Relaxed structures from a DFT study of these cases:
- bis(tert-butylimido)bis(dimethylamido)molybdenum adsorbed on a full inhibitor layer of trimethoxy(propyl)silane (bound by Si(nPr)(OMe)3 + H* → SiC5H13O2* + CH4O; 2.8 per nm²) on amorphous SiO2 with 4.1 OH per nm²
- the reaction O-[C5H13O2Si]* + Mo(NtBu)2(NMe2)2 → O-Mo(NtBu)2(NMe2)* + [C5H13O2Si]NMe2 (Mo(NtBu)2(NMe2)2 = bis(tert-butylimido)bis(dimethylamido)molybdenum) at a full inhibitor layer of trimethoxy(propyl)silane (bound by Si(nPr)(OMe)3 + H* → SiC5H13O2* + CH4O; 2.8 per nm²) on amorphous SiO2 with 4.1 OH per nm²
- the reaction O-H* + Mo(NtBu)2(NMe2)2 → O-Mo(NtBu)2(NMe2)* + HNMe2 (Mo(NtBu)2(NMe2)2 = bis(tert-butylimido)bis(dimethylamido)molybdenum) at a full inhibitor layer of trimethoxy(propyl)silane (bound by Si(nPr)(OMe)3 + H* → SiC5H13O2* + CH4O; 2.8 per nm²) on amorphous SiO2 with 4.1 OH per nm²
- bis(tert-butylimido)bis(dimethylamido)molybdenum adsorbed on a full inhibitor layer of trimethoxy(propyl)silane (bound by Si(nPr)(OMe)3 + H* → SiC5H13O2* + CH4O; 2.8 per nm²), less one molecule per cell, on amorphous SiO2 with 4.1 OH per nm²
- the reaction O-H* + Mo(NtBu)2(NMe2)2 → O-Mo(NtBu)2(NMe2)* + HNMe2 (Mo(NtBu)2(NMe2)2 = bis(tert-butylimido)bis(dimethylamido)molybdenum) at a full inhibitor layer of trimethoxy(propyl)silane (bound by Si(nPr)(OMe)3 + H* → SiC5H13O2* + CH4O; 2.8 per nm²), less one molecule per cell, on amorphous SiO2 with 4.1 OH per nm²
- the reaction O-[C5H13O2Si]* + Mo(NtBu)2(NMe2)2 → O-Mo(NtBu)2(NMe2)* + [C5H13O2Si]NMe2 (Mo(NtBu)2(NMe2)2 = bis(tert-butylimido)bis(dimethylamido)molybdenum) at a full inhibitor layer of trimethoxy(propyl)silane (bound by Si(nPr)(OMe)3 + H* → SiC5H13O2* + CH4O; 2.8 per nm²), less one molecule per cell, on amorphous SiO2 with 4.1 OH per nm²

They can include metastable forms and reference structures, such as a clean host or a free molecule. Learned potentials proposed many of the starting structures, and made any amorphous part.

A slab (C20H59MoN3O64Si31), relaxed in r2SCAN+rVV10 with the first 34 atoms held:
178
Lattice="12.0481 0 0 -0.1842 12.0409 0 0 0 32.5" pbc="T T F"
H 6.495 8.504 6
H 1.397 2.37 6.221
H 5.891 4.253 6.189
H 11.44 11.547 6.236
O 0.269 11.591 6.618
O 0.771 2.226 6.933
O 8.161 3.645 7.092
H 10.633 4.226 7.212
Si 6.606 3.958 7.436
Si 6.571 8.685 7.449
Si 0.771 0.764 7.654
O 7.192 10.182 7.744
H 2.94 4.14 7.884
Si 9.444 3.98 8.027
O 5.941 2.668 8.148
O 7.549 7.546 8.092
O 5.076 8.57 8.086
O 2.237 0.405 8.21
O 6.488 5.182 8.481
O 9.145 0.083 8.704
O 11.695 0.874 8.784
O 9.067 5.368 8.81
O 3.884 10.753 8.875
O 9.703 2.679 8.951
Si 7.654 6.183 8.968
Si 7.948 10.878 9.001
Si 3.326 0.06 9.347
Si 10.2 1.178 9.301
Si 4.285 9.267 9.312
O 8.806 9.659 9.647
O 2.968 8.441 9.835
O 6.863 11.426 10.101
O 5.329 9.28 10.562
O 2.308 11.819 10.685
Si 3.009 4.305 9.327
O 2.988 5.897 9.496
O 4.465 1.167 9.66
Si 5.355 2.519 9.657
O 4.376 3.751 9.985
O 1.792 3.582 10.117
O 7.331 6.442 10.53
Si 2.825 7.034 10.602
O 6.543 2.632 10.757
O 10.371 1.116 10.903
Si 9.192 9.483 11.221
O 1.388 6.788 11.333
O 10.67 10.028 11.508
Si 1.325 3.332 11.648
O 11.749 3.326 11.563
O 4.109 7.058 11.611
O 9.046 3.213 11.724
O 9.021 7.968 11.733
Si 7.121 11.512 11.713
Si 10.461 2.404 11.883
Si 4.982 8.407 11.923
O 7.974 0.895 12.025
Si 7.609 2.467 11.962
Si 7.693 7.067 11.973
Si 1.984 0.305 12.117
O 8.161 10.359 12.097
O 1.962 1.935 12.194
O 0.298 11.848 12.341
O 6.417 7.941 12.51
O 1.813 4.574 12.605
Si 1.237 6.095 12.812
Si 11.38 10.659 12.817
O 5.893 11.362 12.761
O 4.043 9.295 12.893
O 8.032 5.953 13.078
O 2.722 11.637 13.237
O 10.687 1.942 13.408
O 7.056 2.857 13.425
O 0.185 9.416 13.417
O 11.865 5.918 13.584
O 1.964 7.245 13.722
O 10.303 11.362 13.82
Si 3.36 10.327 13.942
H 9.984 3.843 14.151
Si 1.142 8.516 14.371
Si 5.909 11.429 14.406
Si 10.22 0.801 14.471
Si 8.664 5.67 14.547
O 9.246 4.164 14.675
H 5.634 7.836 14.733
O 8.686 1.15 14.826
Si 7.313 2.045 14.834
H 0.785 3.154 14.762
O 6.161 0.904 14.908
O 9.819 6.768 14.865
O 2.301 9.52 14.873
O 4.493 10.862 14.939
O 7.049 10.479 15.041
H 2.245 2.175 15.068
Si 11.392 6.433 15.091
H 9.597 9.381 15.262
O 0.158 7.819 15.45
C 1.578 2.938 15.484
H 2.15 3.851 15.651
O 7.541 5.718 15.715
O 11.109 0.942 15.784
C 5.488 7.912 15.81
H 4.726 8.659 16.025
O 7.066 2.957 16.124
H 7.279 3.901 16.12
H 7.392 6.593 16.124
H 5.161 6.949 16.195
O 11.629 5.376 16.271
C 9.833 9.486 16.321
O 6.737 8.248 16.444
H 10.627 10.228 16.436
Si 7.167 9.848 16.556
O 1.067 11.898 16.55
O 1.019 2.528 16.725
H 10.176 8.534 16.713
H 3.207 0.504 16.866
Si 0.237 1.104 16.889
H 2.722 10.805 17.033
H 3.498 5.625 17.142
H 2.781 8.113 17.131
O 8.695 9.915 17.071
C 2.314 11.795 17.229
H 9.296 1.891 17.287
H 6.189 11.859 17.442
H 5.099 10.527 17.712
C 6.155 10.814 17.777
C 3.678 5.693 18.216
Mo 11.901 5.78 18.207
C 3.046 8.136 18.187
H 9.825 11.678 18.2
C 9.147 1.603 18.326
H 4.1 8.403 18.286
H 2.196 11.92 18.312
H 8.124 1.234 18.42
H 4.732 5.927 18.386
H 8.679 7.646 18.437
H 9.094 5.927 18.53
C 11.61 1.06 18.607
N 1.42 6.428 18.555
H 3.46 4.719 18.658
N 10.724 7.256 18.663
H 2.447 8.908 18.674
C 10.165 0.559 18.766
C 2.786 6.775 18.837
H 0.008 8.865 18.813
H 9.235 2.512 18.925
C 9.336 6.915 18.925
H 10.34 9.298 18.949
H 11.675 2.088 18.973
H 0.244 0.464 19.225
C 11.094 8.548 19.211
C 6.647 10.725 19.232
H 6.673 8.549 19.306
H 7.726 10.892 19.257
N 11.484 4.561 19.418
H 9.988 0.3 19.816
H 6.197 11.537 19.812
C 6.317 9.396 19.899
H 9.119 6.92 20.003
H 5.238 9.282 20.022
C 3.04 6.874 20.344
H 11.155 8.503 20.308
H 1.055 2.552 20.418
H 1.828 4.135 20.511
H 4.076 7.174 20.521
H 10.605 2.335 20.79
C 11.735 4.2 20.808
H 2.871 5.919 20.838
H 2.384 7.621 20.794
C 1.047 3.508 20.941
H 6.772 9.325 20.889
H 9.648 3.765 21.196
C 10.619 3.284 21.322
H 0.465 6.165 21.308
C 11.731 5.487 21.648
H 10.769 5.993 21.554
H 1.281 3.328 21.993
H 10.769 3.079 22.384
H 11.898 5.253 22.702

A molecule (C7H19NO2Si), relaxed in r2SCAN+rVV10:
30
C7H19NO2Si
Si 0.336 0.744 0.307
C 0.464 -2.678 0.904
C 1.515 -1.679 1.373
C 0.942 -0.299 1.723
H 0.912 -3.647 0.677
H -0.294 -2.836 1.675
H -0.051 -2.324 0.009
H 2.027 -2.089 2.25
H 2.286 -1.571 0.603
H 0.163 -0.4 2.486
H 1.72 0.315 2.192
C -0.237 3.352 0.181
O 0.252 2.256 0.934
H 0.405 3.556 -0.681
H -0.249 4.231 0.825
H -1.256 3.167 -0.174
C 1.697 -0.158 -1.871
O 1.418 0.856 -0.924
H 2.682 -0.588 -1.677
H 0.953 -0.961 -1.847
H 1.702 0.278 -2.873
C -2.198 -0.405 0.405
N -1.131 0.178 -0.38
C -1.558 0.531 -1.719
H -2.564 -1.333 -0.056
H -1.853 -0.649 1.409
H -3.054 0.278 0.499
H -1.855 -0.36 -2.288
H -0.753 1.027 -2.261
H -2.422 1.211 -1.702
